Relaxed structures: ZnSe0.6875Te0.3125/In0.625Al0.3125Ga0.0625P on In0.625Ga0.375P(110)

Each layer is strained to the substrate's lattice, and an alloy is one quasirandom cell.

Bulk In0.625Al0.3125Ga0.0625P, strained in its (110) plane (In0.625Al0.3125Ga0.0625P), relaxed in r2SCAN+rVV10:
{"group": "Pm", "cell": {"a": 8.084, "b": 8.09, "c": 11.432, "beta": 90.0}, "sites": [["Al", "1a", 0.254, 0, 0.7548], ["Al", "1a", 0.7466, 0, 0.2442], ["Al", "1b", 0.2539, 0.5, 0.2461], ["Al", "2c", 0.4958, 0.2459, 0.005], ["Ga", "1a", 0.2546, 0, 0.2451], ["In", "1a", 0.7445, 0, 0.7546], ["In", "1b", 0.2547, 0.5, 0.7549], ["In", "1b", 0.744, 0.5, 0.7549], ["In", "1b", 0.7462, 0.5, 0.245], ["In", "2c", 0.0044, 0.2452, 0.005], ["In", "2c", 0.0051, 0.2455, 0.4947], ["In", "2c", 0.4956, 0.2454, 0.4956], ["P", "1a", 0.0005, 0, 0.3548], ["P", "1a", 0.0128, 0, 0.8696], ["P", "1a", 0.4856, 0, 0.8853], ["P", "1a", 0.5007, 0, 0.3594], ["P", "1b", 0.0136, 0.5, 0.3644], ["P", "1b", 0.4862, 0.5, 0.3691], ["P", "1b", 0.4991, 0.5, 0.8957], ["P", "1b", 0.9993, 0.5, 0.88], ["P", "2c", 0.2516, 0.2364, 0.633], ["P", "2c", 0.2625, 0.25, 0.1323], ["P", "2c", 0.7378, 0.2363, 0.1227], ["P", "2c", 0.7492, 0.2501, 0.6227]]}

A superlattice of the two layers (10 Al, 2 Ga, 20 In, 32 P, 22 Se, 10 Te and 32 Zn atoms), relaxed in r2SCAN:
128
Lattice="8.0836 0 0 0 11.432 0 0 0 32.7065" pbc="T T T"
Zn 3.97 0.133 0.933
Zn 4.051 5.788 0.915
Zn 8.058 5.805 0.915
Zn 0.063 0.115 0.988
Se 6.045 4.282 0.971
Se 2.017 10.003 1.02
Te 6.055 9.987 1.04
Se 2.016 4.376 1.075
Se 0.005 1.535 2.997
Se 4.009 1.503 3.028
Zn 6.039 2.89 3.036
Se 4.015 7.034 3.024
Zn 2.012 8.458 2.973
Zn 2.014 2.931 3.071
Se 0.004 7.025 3.074
Zn 6.048 8.367 3.071
Zn 8.066 0.143 4.97
Zn 4.023 5.636 5.013
Zn 4.015 0.198 5.126
Se 2.014 4.273 5.116
Se 6.059 4.275 5.083
Zn 0.011 5.685 5.139
Te 2.006 9.998 5.07
Te 6.04 10.005 5.084
Te 0.007 1.488 7.184
Se 4.026 1.498 7.223
Zn 2.103 2.99 7.206
Zn 5.975 2.973 7.189
Se 0.023 7.048 7.21
Te 4.024 7.067 7.18
Zn 6.164 8.51 7.197
Zn 1.927 8.595 7.264
Zn 0.087 0.027 9.335
Zn 3.961 0.089 9.278
Se 2.024 4.278 9.292
Se 6.07 4.273 9.274
Zn 4.052 5.622 9.323
Zn 0.004 5.674 9.261
Se 2.029 9.991 9.277
Te 6.06 9.978 9.324
Se 0.022 1.532 11.25
Zn 2.039 8.474 11.22
Se 4.038 1.493 11.329
Zn 2.04 2.904 11.33
Zn 6.064 2.882 11.3
Se 0.031 7.035 11.31
Se 4.028 7.042 11.285
Zn 6.065 8.379 11.374
Zn 8.082 0.109 13.187
Zn 4.046 5.609 13.248
Te 2.023 9.985 13.329
Zn 4.046 0.149 13.405
Se 2.035 4.246 13.387
Se 6.072 4.252 13.358
Zn 0.022 5.678 13.376
Te 6.071 9.977 13.425
Te 4.052 7.146 15.345
Te 0.014 1.517 15.359
Se 0 7.152 15.397
Zn 2.151 2.996 15.536
Zn 5.973 2.999 15.517
Se 4.065 1.405 15.562
Zn 1.945 8.657 15.59
Zn 6.147 8.661 15.695
P 2.04 4.237 17.485
P 6.059 4.191 17.499
P 2.126 10.008 17.467
In 8.072 5.68 17.609
P 5.96 9.937 17.629
In 8.071 11.315 17.628
Al 4.057 11.351 17.597
In 4.068 5.665 17.687
P 4.044 1.192 19.617
P 0.008 1.374 19.631
In 2.068 2.794 19.551
In 6.027 2.789 19.605
P 4.154 7.231 19.632
P 7.987 7.283 19.574
Al 6.035 8.634 19.617
In 2.061 8.651 19.61
P 2.027 4.311 21.581
In 8.046 5.78 21.641
P 5.963 9.914 21.641
P 6.053 4.196 21.736
In 4.075 5.764 21.681
Al 4.076 11.369 21.668
In 8.049 11.368 21.689
P 2.121 10.027 21.756
P 4.158 1.318 23.641
In 2.062 2.809 23.614
P 8.081 7.365 23.64
Ga 6.026 8.621 23.648
P 7.98 1.493 23.666
Al 6.032 2.808 23.652
P 4.035 7.314 23.668
Al 2.048 8.633 23.66
P 6.049 4.19 25.572
In 8.044 5.77 25.634
P 2.119 10.026 25.568
Al 4.073 11.374 25.622
P 2.025 4.302 25.653
In 4.073 5.758 25.658
P 5.96 9.923 25.65
In 8.049 11.375 25.653
P 4.049 1.18 27.676
P 0.002 1.354 27.731
In 2.066 2.782 27.67
In 6.025 2.791 27.703
P 4.155 7.211 27.713
P 7.972 7.273 27.686
In 2.052 8.632 27.704
Al 6.029 8.622 27.655
P 2.023 4.333 29.666
In 8.047 5.782 29.746
P 5.959 9.914 29.667
Al 4.068 11.378 29.74
P 6.057 4.205 29.826
In 4.073 5.772 29.787
In 8.043 11.377 29.819
P 2.115 10.02 29.854
In 2.031 2.797 31.645
Ga 6.038 8.496 31.572
P 4.136 1.379 31.663
Al 6.044 2.794 31.713
Al 2.032 8.578 31.72
P 7.985 1.471 31.83
P 0.005 7.282 31.795
P 4.022 7.26 31.824
